Relaxed structures from a DFT study of an adlayer of acac on Al/Rh-terminated RhAl(110)

They can include metastable forms and reference structures, such as a clean host or a free molecule. Learned potentials proposed many of the starting structures, and made any amorphous part.

A slab (Al32C15H21O6Rh32), relaxed in rev-vdW-DF2 with the first 32 atoms held:
106
Lattice="10.3569 0 0 -3.4523 9.7646 0 0 0 27.5" pbc="T T F"
Rh 0.863 1.221 6
Al 3.452 1.221 6
Rh 6.042 1.221 6
Al 8.631 1.221 6
Al 0 3.662 6
Rh 2.589 3.662 6
Al 5.178 3.662 6
Rh 7.768 3.662 6
Rh -0.863 6.103 6
Al 1.726 6.103 6
Rh 4.315 6.103 6
Al 6.905 6.103 6
Al -1.726 8.544 6
Rh 0.863 8.544 6
Al 3.452 8.544 6
Rh 6.042 8.544 6
Al 0 0 8.114
Rh 2.589 0 8.114
Al 5.178 0 8.114
Rh 7.768 0 8.114
Rh -0.863 2.441 8.114
Al 1.726 2.441 8.114
Rh 4.315 2.441 8.114
Al 6.905 2.441 8.114
Al -1.726 4.882 8.114
Rh 0.863 4.882 8.114
Al 3.452 4.882 8.114
Rh 6.042 4.882 8.114
Rh -2.589 7.324 8.114
Al 0 7.324 8.114
Rh 2.589 7.324 8.114
Al 5.179 7.324 8.114
Rh 0.86 1.239 10.188
Al 3.454 1.221 10.229
Rh 6.034 1.211 10.189
Al 8.632 1.227 10.222
Al -0.001 3.664 10.21
Rh 2.59 3.657 10.199
Al 5.168 3.659 10.215
Rh 7.779 3.66 10.188
Rh -0.87 6.104 10.201
Al 1.73 6.106 10.215
Rh 4.321 6.099 10.213
Al 6.902 6.1 10.222
Al -1.716 8.547 10.21
Rh 0.862 8.548 10.218
Rh 6.036 8.537 10.184
Al 3.457 8.55 10.216
Rh 2.581 0.003 12.21
Rh 7.788 0.016 12.199
Rh 4.303 2.45 12.228
Rh 9.477 2.477 12.211
Rh 0.864 4.893 12.152
Rh 6.026 4.864 12.199
Rh -2.572 7.332 12.197
Rh 2.606 7.336 12.166
Al 6.88 2.436 12.345
Al -3.438 9.755 12.32
Al 8.572 4.922 12.54
Al 5.159 0.024 12.612
Al 1.779 2.397 12.552
Al 3.46 4.867 12.642
Al 0 7.338 12.606
Al 5.215 7.306 12.555
O 0.7 2.704 14.101
O -1.381 4.472 14.301
O 5.094 7.482 14.383
O 2.016 9.642 14.447
O 3.305 5.266 14.451
O 0.297 7.364 14.455
H 1.236 0.426 15.347
C 0.347 2.358 15.301
H 6.571 3.834 15.273
C 8.684 3.833 15.381
H -2.11 7.212 15.447
C 4.599 7.699 15.545
C 4.957 0.038 15.613
H 8.481 0.018 15.615
C 2.994 5.775 15.584
C -0.107 7.889 15.556
H 1.018 5.008 15.679
H 5.046 2.134 15.846
C -0.809 2.864 15.92
C 1.217 1.342 15.968
H 2.259 1.699 15.986
C 7.351 4.137 15.998
H 7.22 5.22 16.133
C 3.613 6.906 16.143
C -1.301 7.25 16.2
C 0.499 8.996 16.163
H 6.536 1.305 16.306
C 1.895 5.087 16.339
C 5.151 8.898 16.264
C 5.44 1.241 16.367
H 6.234 8.764 16.412
H -1.063 6.209 16.464
H 2.208 4.06 16.587
H 9.286 2.444 16.892
H 0.887 1.102 16.988
H 7.193 3.618 16.952
H 3.263 7.217 17.127
H -1.639 7.787 17.096
H 0.119 9.289 17.143
H 4.668 9.074 17.234
H 1.623 5.614 17.263
H 5.115 1.256 17.416

A slab (Al32C15H21O6Rh32), relaxed in rev-vdW-DF2 with the first 32 atoms held:
106
Lattice="10.3569 0 0 -3.4523 9.7646 0 0 0 27.5" pbc="T T F"
Rh 0.863 1.221 6
Al 3.452 1.221 6
Rh 6.042 1.221 6
Al 8.631 1.221 6
Al 0 3.662 6
Rh 2.589 3.662 6
Al 5.178 3.662 6
Rh 7.768 3.662 6
Rh -0.863 6.103 6
Al 1.726 6.103 6
Rh 4.315 6.103 6
Al 6.905 6.103 6
Al -1.726 8.544 6
Rh 0.863 8.544 6
Al 3.452 8.544 6
Rh 6.042 8.544 6
Al 0 0 8.114
Rh 2.589 0 8.114
Al 5.178 0 8.114
Rh 7.768 0 8.114
Rh -0.863 2.441 8.114
Al 1.726 2.441 8.114
Rh 4.315 2.441 8.114
Al 6.905 2.441 8.114
Al -1.726 4.882 8.114
Rh 0.863 4.882 8.114
Al 3.452 4.882 8.114
Rh 6.042 4.882 8.114
Rh -2.589 7.324 8.114
Al 0 7.324 8.114
Rh 2.589 7.324 8.114
Al 5.179 7.324 8.114
Rh 0.864 1.22 10.216
Al 3.453 1.232 10.225
Rh 6.027 1.226 10.174
Al 8.63 1.215 10.212
Al 0 3.655 10.219
Al 5.176 3.66 10.223
Rh 7.771 3.668 10.174
Rh -0.864 6.104 10.218
Al 1.725 6.097 10.226
Rh 4.292 6.094 10.214
Al 6.908 6.096 10.203
Al -1.724 8.545 10.208
Rh 0.876 8.529 10.186
Al 3.454 8.546 10.224
Rh 6.044 8.553 10.176
Rh 2.615 3.651 10.26
Rh 9.463 2.426 12.2
Rh 0.86 4.855 12.182
Rh 6.053 4.894 12.179
Rh 7.761 7.312 12.173
Rh 2.534 7.381 12.233
Rh -0.842 9.761 12.173
Rh 4.335 9.757 12.218
Rh 4.447 2.372 12.264
Al 5.198 7.342 12.312
Al 5.218 0.002 12.388
Al 6.963 2.415 12.367
Al -0.007 7.332 12.512
Al 1.669 2.412 12.557
Al 3.443 4.914 12.635
Al 6.89 9.758 12.586
Al 8.623 4.857 12.667
O 3.916 3.618 14.009
O 3.055 6.053 14.168
O -0.2 7.157 14.341
O 1.535 2.129 14.426
O -3.321 9.423 14.417
O 8.458 4.895 14.533
H 0.683 4.487 15.151
H -0.838 9.602 15.169
C 4.229 3.701 15.265
H 5.758 2.22 15.359
C 0.743 2.376 15.413
C 3.296 5.97 15.433
C -0.763 7.502 15.445
C 10.065 0.102 15.546
H 4.125 1.632 15.674
C 8.328 5.362 15.716
H 2.717 8.004 15.725
H 4.797 8.838 15.737
C 4.811 2.47 15.87
C -0.49 8.891 15.94
C -0.07 1.403 16.016
C 0.769 3.761 15.98
C 3.965 4.868 15.993
H 0.595 9.042 16.048
C -1.566 6.615 16.167
C 2.74 7.062 16.292
H 6.193 7.916 16.315
C 5.74 8.919 16.309
H 6.483 4.614 16.447
H 7.808 3.437 16.492
H 1.742 3.935 16.465
H 1.698 6.805 16.551
H -0.028 3.931 16.712
C 7.555 4.493 16.669
H -0.584 1.691 16.934
H 4.985 2.573 16.949
H -0.995 9.112 16.89
H 4.167 4.872 17.064
H -1.875 6.921 17.168
H 3.307 7.184 17.225
H 5.521 9.252 17.332
H 7.729 4.758 17.721

A slab (Al32C15H21O6Rh32), relaxed in rev-vdW-DF2 with the first 32 atoms held:
106
Lattice="10.3569 0 0 -3.4523 9.7646 0 0 0 27.5" pbc="T T F"
Rh 0.863 1.221 6
Al 3.452 1.221 6
Rh 6.042 1.221 6
Al 8.631 1.221 6
Al 0 3.662 6
Rh 2.589 3.662 6
Al 5.178 3.662 6
Rh 7.768 3.662 6
Rh -0.863 6.103 6
Al 1.726 6.103 6
Rh 4.315 6.103 6
Al 6.905 6.103 6
Al -1.726 8.544 6
Rh 0.863 8.544 6
Al 3.452 8.544 6
Rh 6.042 8.544 6
Al 0 0 8.114
Rh 2.589 0 8.114
Al 5.178 0 8.114
Rh 7.768 0 8.114
Rh -0.863 2.441 8.114
Al 1.726 2.441 8.114
Rh 4.315 2.441 8.114
Al 6.905 2.441 8.114
Al -1.726 4.882 8.114
Rh 0.863 4.882 8.114
Al 3.452 4.882 8.114
Rh 6.042 4.882 8.114
Rh -2.589 7.324 8.114
Al 0 7.324 8.114
Rh 2.589 7.324 8.114
Al 5.179 7.324 8.114
Rh 0.86 1.239 10.188
Al 3.454 1.22 10.229
Rh 6.034 1.211 10.189
Al 8.632 1.226 10.223
Al -0.001 3.664 10.21
Rh 2.59 3.656 10.199
Al 5.168 3.659 10.215
Rh 7.779 3.66 10.188
Rh -0.87 6.104 10.201
Al 1.73 6.106 10.215
Rh 4.321 6.099 10.214
Al 6.902 6.099 10.222
Al -1.716 8.546 10.21
Rh 0.862 8.548 10.218
Rh 6.035 8.536 10.184
Al 3.457 8.55 10.216
Rh 2.581 0.001 12.21
Rh 7.788 0.015 12.2
Rh 4.303 2.448 12.228
Rh 9.477 2.476 12.211
Rh 0.863 4.892 12.152
Rh 6.027 4.863 12.199
Rh -2.572 7.33 12.198
Rh 2.605 7.335 12.166
Al 6.88 2.435 12.345
Al -3.439 9.754 12.32
Al 8.572 4.92 12.545
Al 5.158 0.022 12.61
Al 1.778 2.395 12.551
Al 3.459 4.865 12.636
Al -0.001 7.337 12.608
Al 5.214 7.305 12.556
O 0.701 2.696 14.101
O -1.384 4.463 14.305
O 3.302 5.263 14.444
O 5.087 7.482 14.384
O 2.013 9.63 14.444
O 0.29 7.355 14.457
H 1.226 0.409 15.34
C 0.346 2.346 15.299
H 6.57 3.826 15.28
C 8.683 3.821 15.385
H -2.104 7.19 15.472
C 4.962 0.024 15.614
H 8.499 0.001 15.64
C 2.996 5.762 15.583
C 4.601 7.685 15.552
C -0.103 7.875 15.564
H 1.021 4.993 15.679
H 5.053 2.119 15.855
C -0.809 2.851 15.921
C 1.213 1.324 15.963
H 2.257 1.676 15.978
C 7.352 4.125 16.005
H 7.223 5.208 16.145
C 3.619 6.888 16.149
C -1.288 7.231 16.218
C 0.507 8.982 16.169
H 6.548 1.288 16.296
C 1.901 5.067 16.336
C 5.161 8.875 16.281
C 5.453 1.224 16.368
H 6.243 8.731 16.43
H -1.044 6.19 16.48
H 2.214 4.038 16.575
H 9.286 2.429 16.892
H 0.884 1.083 16.983
H 7.195 3.603 16.957
H 3.274 7.19 17.137
H -1.62 7.766 17.118
H 0.135 9.272 17.152
H 1.631 5.586 17.265
H 4.679 9.045 17.252
H 5.139 1.234 17.42

A slab (Al32C20H28O8Rh32), relaxed in rev-vdW-DF2 with the first 32 atoms held:
120
Lattice="10.3569 0 0 -3.4523 9.7646 0 0 0 27.5" pbc="T T F"
Rh 0.863 1.221 6
Al 3.452 1.221 6
Rh 6.042 1.221 6
Al 8.631 1.221 6
Al 0 3.662 6
Rh 2.589 3.662 6
Al 5.178 3.662 6
Rh 7.768 3.662 6
Rh -0.863 6.103 6
Al 1.726 6.103 6
Rh 4.315 6.103 6
Al 6.905 6.103 6
Al -1.726 8.544 6
Rh 0.863 8.544 6
Al 3.452 8.544 6
Rh 6.042 8.544 6
Al 0 0 8.114
Rh 2.589 0 8.114
Al 5.178 0 8.114
Rh 7.768 0 8.114
Rh -0.863 2.441 8.114
Al 1.726 2.441 8.114
Rh 4.315 2.441 8.114
Al 6.905 2.441 8.114
Al -1.726 4.882 8.114
Rh 0.863 4.882 8.114
Al 3.452 4.882 8.114
Rh 6.042 4.882 8.114
Rh -2.589 7.324 8.114
Al 0 7.324 8.114
Rh 2.589 7.324 8.114
Al 5.179 7.324 8.114
Rh 0.872 1.225 10.188
Al 3.447 1.221 10.216
Rh 6.042 1.212 10.189
Al 8.64 1.238 10.194
Al 5.167 3.65 10.194
Al 0 3.671 10.217
Rh 2.569 3.668 10.228
Rh 7.757 3.681 10.226
Rh -0.863 6.094 10.189
Al 1.735 6.12 10.193
Rh 4.325 6.107 10.189
Al 6.899 6.102 10.218
Al -1.738 8.532 10.193
Rh 6.022 8.549 10.227
Rh 0.852 8.563 10.226
Al 3.452 8.553 10.217
Rh 2.475 0.042 12.191
Rh 7.699 0.096 12.194
Rh 4.273 2.406 12.186
Rh -0.842 2.5 12.186
Rh 5.93 4.921 12.196
Rh 0.792 4.982 12.196
Rh 7.727 7.29 12.187
Rh 2.61 7.38 12.185
Al 10.336 0.037 12.344
Al 6.867 2.454 12.345
Al 3.43 4.918 12.346
Al -0.039 7.341 12.345
Al 5.195 0.026 12.778
Al 1.708 2.424 12.77
Al -1.711 4.913 12.774
Al 5.159 7.304 12.767
O 6.849 3.588 13.885
O 2.357 4.568 13.887
O -0.031 8.499 13.878
O 5.82 9.455 13.888
H 4.593 2.602 14.638
H 2.531 7.023 14.646
H -2.278 7.497 14.646
O 5.521 0.251 14.673
O 1.617 2.081 14.672
H 9.463 2.142 14.655
O -1.419 5.128 14.675
O 5.063 6.97 14.67
C 8.933 0.101 15.091
C 6.341 3.78 15.085
C 2.006 4.981 15.086
C -0.534 8.683 15.083
H 7.789 1.865 15.166
H 4.293 4.265 15.174
H 0.863 6.746 15.181
H -2.581 9.166 15.161
C 4.931 3.389 15.344
C -1.943 8.292 15.344
C 8.826 1.56 15.353
C 1.903 6.439 15.35
C 4.974 0.085 15.829
C 1.59 2.653 15.828
C 8.389 4.96 15.829
C 5.051 7.539 15.827
C 1.712 4.034 16.057
C 7.132 4.375 16.057
C 5.194 8.917 16.062
C 0.262 9.27 16.056
H 9.06 1.806 16.399
H 4.782 3.071 16.387
H 2.152 6.683 16.394
H -2.093 7.986 16.389
H 0.933 0.818 16.767
H 6.479 1.323 16.766
H 4.398 5.697 16.757
H -0.454 6.191 16.765
C 5.738 0.564 17.039
C 1.394 1.774 17.039
C -1.211 5.448 17.041
C 4.842 6.659 17.036
H 1.547 4.392 17.074
H 6.738 4.409 17.073
H -0.13 9.3 17.073
H 5.042 9.271 17.082
H 2.371 1.562 17.504
H -0.699 4.6 17.525
H 5.811 6.462 17.523
H 2.818 9.481 17.5
H 5.055 0.972 17.8
H 0.776 2.278 17.797
H -1.897 5.881 17.785
H 4.201 7.158 17.779

A slab (Al32C20H28O8Rh32), relaxed in rev-vdW-DF2 with the first 32 atoms held:
120
Lattice="10.3569 0 0 -3.4523 9.7646 0 0 0 27.5" pbc="T T F"
Rh 0.863 1.221 6
Al 3.452 1.221 6
Rh 6.042 1.221 6
Al 8.631 1.221 6
Al 0 3.662 6
Rh 2.589 3.662 6
Al 5.178 3.662 6
Rh 7.768 3.662 6
Rh -0.863 6.103 6
Al 1.726 6.103 6
Rh 4.315 6.103 6
Al 6.905 6.103 6
Al -1.726 8.544 6
Rh 0.863 8.544 6
Al 3.452 8.544 6
Rh 6.042 8.544 6
Al 0 0 8.114
Rh 2.589 0 8.114
Al 5.178 0 8.114
Rh 7.768 0 8.114
Rh -0.863 2.441 8.114
Al 1.726 2.441 8.114
Rh 4.315 2.441 8.114
Al 6.905 2.441 8.114
Al -1.726 4.882 8.114
Rh 0.863 4.882 8.114
Al 3.452 4.882 8.114
Rh 6.042 4.882 8.114
Rh -2.589 7.324 8.114
Al 0 7.324 8.114
Rh 2.589 7.324 8.114
Al 5.179 7.324 8.114
Rh 0.877 1.21 10.221
Al 3.446 1.217 10.229
Rh 6.033 1.221 10.179
Al 8.634 1.222 10.213
Al 0 3.654 10.213
Rh 2.58 3.661 10.228
Al 5.173 3.656 10.199
Rh 7.762 3.67 10.231
Rh -0.868 6.085 10.167
Al 1.743 6.105 10.192
Rh 4.321 6.111 10.201
Al 6.899 6.103 10.215
Al -1.737 8.545 10.198
Rh 6.034 8.548 10.23
Rh 0.86 8.567 10.174
Al 3.455 8.551 10.213
Rh 7.709 0.009 12.203
Rh 4.298 2.419 12.186
Rh -0.842 2.472 12.194
Rh 0.824 4.913 12.179
Rh 5.955 4.928 12.182
Rh -2.579 7.299 12.171
Al 0.012 7.313 12.214
Rh 2.579 7.378 12.184
Rh -0.866 9.748 12.236
Al 10.342 0.023 12.444
Al 6.893 2.402 12.366
Al 3.451 4.931 12.421
Al 1.723 2.442 12.689
Al -1.717 4.9 12.713
Al 5.176 7.322 12.747
Al 1.726 9.763 12.785
O 6.956 3.572 13.873
O 2.795 4.81 14.133
H 2.427 0.087 14.22
O 6.581 9.554 14.247
O -1.54 5.431 14.539
H -0.699 8.075 14.539
O 1.736 2.315 14.592
H 4.59 2.828 14.564
O 5.29 7.063 14.622
O 1.582 9.732 14.656
H 9.442 2.226 14.807
H 1.021 6.885 14.941
H 2.749 7.234 15.036
C -0.704 9.085 14.986
C 6.462 3.722 15.087
H 7.817 1.572 15.225
C 2.174 5.161 15.206
C 9.313 0.115 15.263
C 8.89 1.534 15.466
C 5.243 2.962 15.452
C 1.952 6.61 15.466
C 0.646 9.467 15.518
C 8.273 5.301 15.702
H -1.498 9.092 15.742
H 5.55 1.962 15.808
C 1.639 2.812 15.776
C 5.238 7.553 15.815
C 7.154 4.508 15.996
C 1.706 4.181 16.083
C 5.437 8.893 16.159
H 4.676 3.455 16.255
H 8.966 1.836 16.52
H 4.495 5.652 16.532
H 1.815 6.831 16.532
H 0.901 0.963 16.631
H -0.459 6.365 16.634
C -1.519 6.151 16.807
H -2.057 7.116 16.826
C 1.469 1.853 16.922
C 4.821 6.62 16.928
C 0.813 9.47 16.899
H 6.776 4.533 17.017
H 1.384 4.495 17.077
H 5.039 9.224 17.118
O 6.457 0.591 17.206
H 2.473 1.517 17.238
H 4.005 7.075 17.51
H -0.053 9.132 17.473
H 5.659 6.463 17.624
C 5.433 0.05 17.664
H 0.986 2.338 17.781
H -1.651 5.675 17.788
C 1.94 9.477 19.151
H 2.438 8.505 19.31
H 0.918 9.396 19.547
H 5.955 0.467 19.715

A slab (Al32C20H28O8Rh32), relaxed in rev-vdW-DF2 with the first 32 atoms held:
120
Lattice="10.3569 0 0 -3.4523 9.7646 0 0 0 27.5" pbc="T T F"
Rh 0.863 1.221 6
Al 3.452 1.221 6
Rh 6.042 1.221 6
Al 8.631 1.221 6
Al 0 3.662 6
Rh 2.589 3.662 6
Al 5.178 3.662 6
Rh 7.768 3.662 6
Rh -0.863 6.103 6
Al 1.726 6.103 6
Rh 4.315 6.103 6
Al 6.905 6.103 6
Al -1.726 8.544 6
Rh 0.863 8.544 6
Al 3.452 8.544 6
Rh 6.042 8.544 6
Al 0 0 8.114
Rh 2.589 0 8.114
Al 5.178 0 8.114
Rh 7.768 0 8.114
Rh -0.863 2.441 8.114
Al 1.726 2.441 8.114
Rh 4.315 2.441 8.114
Al 6.905 2.441 8.114
Al -1.726 4.882 8.114
Rh 0.863 4.882 8.114
Al 3.452 4.882 8.114
Rh 6.042 4.882 8.114
Rh -2.589 7.324 8.114
Al 0 7.324 8.114
Rh 2.589 7.324 8.114
Al 5.179 7.324 8.114
Rh 0.865 1.228 10.21
Al 3.458 1.213 10.201
Rh 6.051 1.211 10.174
Al 8.623 1.234 10.209
Rh 2.595 3.641 10.234
Al -0.006 3.661 10.201
Al 5.191 3.662 10.222
Rh 7.747 3.675 10.219
Rh -0.861 6.111 10.21
Al 1.732 6.095 10.201
Rh 4.324 6.094 10.174
Al 6.897 6.116 10.209
Al -1.732 8.544 10.202
Rh 0.869 8.524 10.234
Al 3.465 8.544 10.222
Rh 6.021 8.557 10.22
Rh 7.713 0.067 12.219
Rh 4.476 2.341 12.186
Rh 9.47 2.462 12.181
Rh 0.916 4.848 12.174
Rh 5.987 4.948 12.219
Rh 2.75 7.223 12.186
Rh 7.744 7.344 12.182
Rh -0.81 9.729 12.175
Al 0.013 0.007 12.355
Al 3.489 4.828 12.42
Al -1.713 4.89 12.354
Al 1.763 9.71 12.421
Al 1.732 2.453 12.524
Al 0.006 7.336 12.523
Al 6.899 2.458 12.895
Al 5.174 7.339 12.894
O 3.126 3.456 13.806
O 1.404 8.341 13.808
O 1.826 1.163 13.971
O 7.861 4.682 14.022
O 0.104 6.048 13.971
O 6.131 9.565 14.022
H 9.49 2.326 14.573
H 7.768 7.209 14.568
O 6.692 2.376 14.824
O 4.966 7.256 14.823
C 3.297 3.346 15.125
C 1.573 8.232 15.127
C 9.324 0.294 15.197
C 2.325 1.091 15.192
C 7.603 5.178 15.196
C 0.604 5.975 15.192
H 0.812 3.875 15.261
H 4.77 4.864 15.334
H -0.911 8.757 15.266
H 3.042 9.753 15.341
C 9.626 1.714 15.495
C 7.904 6.598 15.491
H 4.846 0.503 15.637
H 3.124 5.382 15.635
H 0.318 1.835 15.809
C 2.953 2.18 15.789
C 3.821 4.54 15.792
H -1.404 6.72 15.805
C 1.231 7.064 15.79
C 2.092 9.427 15.796
C 0.427 4.683 15.9
C -1.304 9.565 15.901
C 6.731 2.989 15.964
C 5.004 7.868 15.964
H -0.64 4.463 16.072
H -2.371 9.339 16.066
C 7.09 4.326 16.171
C 5.36 9.206 16.171
H 8.993 2.103 16.301
H 7.271 6.989 16.297
H 3.176 2.117 16.855
H 3.96 4.372 16.868
H 0.958 4.665 16.861
H 1.453 7.001 16.856
H 2.228 9.258 16.873
H -0.78 9.551 16.866
H 5.308 1.9 17.174
C 6.359 2.214 17.205
H 6.98 4.727 17.179
H 3.585 6.776 17.176
C 4.637 7.09 17.204
H 5.248 9.606 17.179
H 6.965 1.3 17.282
H 5.242 6.176 17.277
H 6.52 2.822 18.105
H 4.8 7.696 18.105

A slab (Al32C20H28O8Rh32), relaxed in rev-vdW-DF2 with the first 32 atoms held:
120
Lattice="10.3569 0 0 -3.4523 9.7646 0 0 0 27.5" pbc="T T F"
Rh 0.863 1.221 6
Al 3.452 1.221 6
Rh 6.042 1.221 6
Al 8.631 1.221 6
Al 0 3.662 6
Rh 2.589 3.662 6
Al 5.178 3.662 6
Rh 7.768 3.662 6
Rh -0.863 6.103 6
Al 1.726 6.103 6
Rh 4.315 6.103 6
Al 6.905 6.103 6
Al -1.726 8.544 6
Rh 0.863 8.544 6
Al 3.452 8.544 6
Rh 6.042 8.544 6
Al 0 0 8.114
Rh 2.589 0 8.114
Al 5.178 0 8.114
Rh 7.768 0 8.114
Rh -0.863 2.441 8.114
Al 1.726 2.441 8.114
Rh 4.315 2.441 8.114
Al 6.905 2.441 8.114
Al -1.726 4.882 8.114
Rh 0.863 4.882 8.114
Al 3.452 4.882 8.114
Rh 6.042 4.882 8.114
Rh -2.589 7.324 8.114
Al 0 7.324 8.114
Rh 2.589 7.324 8.114
Al 5.179 7.324 8.114
Rh 0.864 1.218 10.163
Al 3.437 1.239 10.209
Rh 6.025 1.223 10.226
Al 8.637 1.221 10.204
Rh 7.77 3.647 10.197
Al -0.001 3.659 10.229
Rh 2.585 3.671 10.197
Al 5.177 3.658 10.245
Rh -0.864 6.1 10.162
Al 1.718 6.096 10.206
Rh 4.332 6.094 10.226
Al 6.919 6.078 10.208
Al -1.727 8.541 10.23
Al 3.451 8.54 10.187
Rh 6.061 8.524 10.228
Rh 0.843 8.559 10.229
Rh 2.487 0.114 12.181
Rh -0.807 2.429 12.214
Rh 4.18 2.469 12.207
Rh 6.18 4.84 12.209
Rh 0.804 4.88 12.215
Rh -2.488 7.195 12.179
Rh 2.585 7.337 12.171
Rh 4.317 9.739 12.169
Al 0.002 0.041 12.438
Al 6.92 2.43 12.418
Al 3.433 4.882 12.416
Al -0.003 7.266 12.44
Al 5.16 7.334 12.417
Al 1.743 9.742 12.417
Al 1.652 2.533 12.984
Al -1.655 4.769 12.989
O 6.903 8.688 13.945
O 4.73 0.943 14.006
O 5.606 6.331 13.992
O -0.02 8.349 13.964
O 7.084 2.409 14.25
O 3.256 4.86 14.247
H 4.423 9.634 14.448
H 2.467 7.4 14.457
O 1.684 2.619 14.935
O 8.665 4.651 14.942
C 7.672 1.832 15.237
C 2.675 5.435 15.24
C 5.974 6.335 15.244
C 6.884 8.626 15.244
C 4.373 0.931 15.259
C 0.014 8.403 15.261
C 7.541 0.357 15.404
H 4.28 3.034 15.38
H 6.056 4.231 15.354
C 2.808 6.909 15.41
H 6.493 0.055 15.53
H 3.857 7.209 15.531
H 1.475 0.275 15.748
H -0.139 0.935 15.653
H 0.129 6.326 15.655
H -1.48 6.993 15.781
C 6.476 7.463 15.89
C 0.427 9.563 15.908
C 0.426 0.05 15.988
C 4.563 2.192 16.022
C 1.699 3.286 16.036
C 8.653 3.978 16.038
C 5.785 5.072 16.002
C -0.427 7.211 16.006
C 8.345 2.61 16.176
C 2.009 4.652 16.181
H 4.673 9.737 16.248
H 5.621 2.32 16.295
H 4.73 4.949 16.29
H 2.228 7.291 16.258
H 3.977 2.203 16.948
H 6.383 5.054 16.921
H 6.598 7.411 16.973
H 0.315 9.612 16.992
H 8.572 2.143 17.136
H 1.786 5.114 17.144
H -0.294 7.336 17.09
H -3.142 9.682 17.073
H 0.305 2.271 17.348
C 1.362 2.564 17.323
C -1.365 4.69 17.331
H 1.953 1.643 17.407
H -0.31 4.986 17.355
H -1.959 5.609 17.424
H 1.573 3.2 18.192
H 8.784 4.047 18.194

A slab (Al32C25H35O10Rh32), relaxed in rev-vdW-DF2 with the first 32 atoms held:
134
Lattice="10.3569 0 0 -3.4523 9.7646 0 0 0 27.5" pbc="T T F"
Rh 0.863 1.221 6
Al 3.452 1.221 6
Rh 6.042 1.221 6
Al 8.631 1.221 6
Al 0 3.662 6
Rh 2.589 3.662 6
Al 5.178 3.662 6
Rh 7.768 3.662 6
Rh -0.863 6.103 6
Al 1.726 6.103 6
Rh 4.315 6.103 6
Al 6.905 6.103 6
Al -1.726 8.544 6
Rh 0.863 8.544 6
Al 3.452 8.544 6
Rh 6.042 8.544 6
Al 0 0 8.114
Rh 2.589 0 8.114
Al 5.178 0 8.114
Rh 7.768 0 8.114
Rh -0.863 2.441 8.114
Al 1.726 2.441 8.114
Rh 4.315 2.441 8.114
Al 6.905 2.441 8.114
Al -1.726 4.882 8.114
Rh 0.863 4.882 8.114
Al 3.452 4.882 8.114
Rh 6.042 4.882 8.114
Rh -2.589 7.324 8.114
Al 0 7.324 8.114
Rh 2.589 7.324 8.114
Al 5.179 7.324 8.114
Rh 0.858 1.21 10.206
Al 3.462 1.222 10.194
Rh 6.058 1.219 10.243
Al 8.635 1.211 10.195
Al 0.008 3.67 10.167
Rh 2.586 3.673 10.172
Rh 7.734 3.669 10.169
Rh -0.848 6.132 10.192
Al 1.747 6.108 10.228
Rh 4.336 6.085 10.213
Al 6.875 6.114 10.212
Al -1.754 8.544 10.217
Rh 0.849 8.546 10.241
Al 3.46 8.515 10.227
Rh 6.038 8.539 10.181
Al 5.174 3.673 10.252
Rh 9.368 2.545 12.117
Rh 2.462 0.052 12.208
Rh 4.258 2.483 12.192
Rh 0.876 4.889 12.202
Al 8.608 4.923 12.2
Rh 2.635 7.232 12.23
Rh 7.705 7.349 12.197
Rh 4.514 9.674 12.185
Al 1.691 2.468 12.28
Rh 6.023 4.89 12.3
Al 1.837 9.754 12.326
Al -0.029 7.299 12.687
Al 5.136 7.308 12.849
Al 6.944 2.489 12.86
Al 3.43 4.83 12.981
Al -3.414 9.76 13.027
O 0.539 9.145 13.606
O 6.391 0.78 13.766
O 0.449 1.929 13.771
H 3.932 2.042 14.1
H 5.999 4.811 14.232
H 0.882 4.407 14.31
H 7.311 6.149 14.32
O -0.601 6.877 14.445
H 2.646 8.073 14.444
O 7.581 2.942 14.649
C -0.16 9.762 14.596
H -0.817 4.218 14.783
O 3.546 4.423 14.844
O 4.994 7.238 14.761
C 6.594 5.531 14.897
O 6.782 9.378 14.89
C 6.616 0.302 15.003
C 3.648 1.389 14.961
C 0.321 2.46 14.986
C 0.202 3.918 15.062
H 1.666 6.201 15.118
C 2.668 8.736 15.332
H 2.817 1.883 15.477
C -0.807 7.564 15.541
H 4.509 1.414 15.649
H 7.143 4.878 15.568
C 5.607 6.418 15.558
C -0.7 8.942 15.602
C 7.614 2.373 15.8
H 1.663 8.772 15.78
C 0.048 0.243 15.991
C 7.23 1.041 15.979
C 2.949 4.684 15.976
C 0.272 1.637 16.08
H 0.426 4.277 16.068
C 2.167 5.946 16.059
H 3.345 8.339 16.093
H 2.908 6.716 16.273
H -0.967 9.44 16.534
H -2.245 6.476 16.724
H 8.676 3.988 16.799
C -1.193 6.797 16.771
H -0.583 5.892 16.862
H 1.467 5.956 16.902
C 5.464 6.228 16.936
H 7.309 0.583 16.963
C 8.006 3.153 17.02
H 0.302 2.091 17.069
O 5.104 2.824 17.078
C 3.009 3.933 17.152
H 7.031 8.214 17.164
H 6.002 5.348 17.287
C 6.8 9.276 17.278
H 7.068 3.534 17.455
C 4.002 3.026 17.627
H 5.743 9.32 17.591
H -1.061 7.405 17.675
H 8.457 2.493 17.772
H 2.269 4.228 17.9
O 4.086 7.961 17.854
C 4.736 6.898 17.971
H -2.944 9.732 18.07
H 3.555 1.211 18.668
C 3.701 2.275 18.918
H 5.126 5.217 19.336
H 2.805 2.639 19.44
C 4.83 6.274 19.356
H 4.57 2.325 19.59
H 3.863 6.384 19.867
H 5.575 6.833 19.946
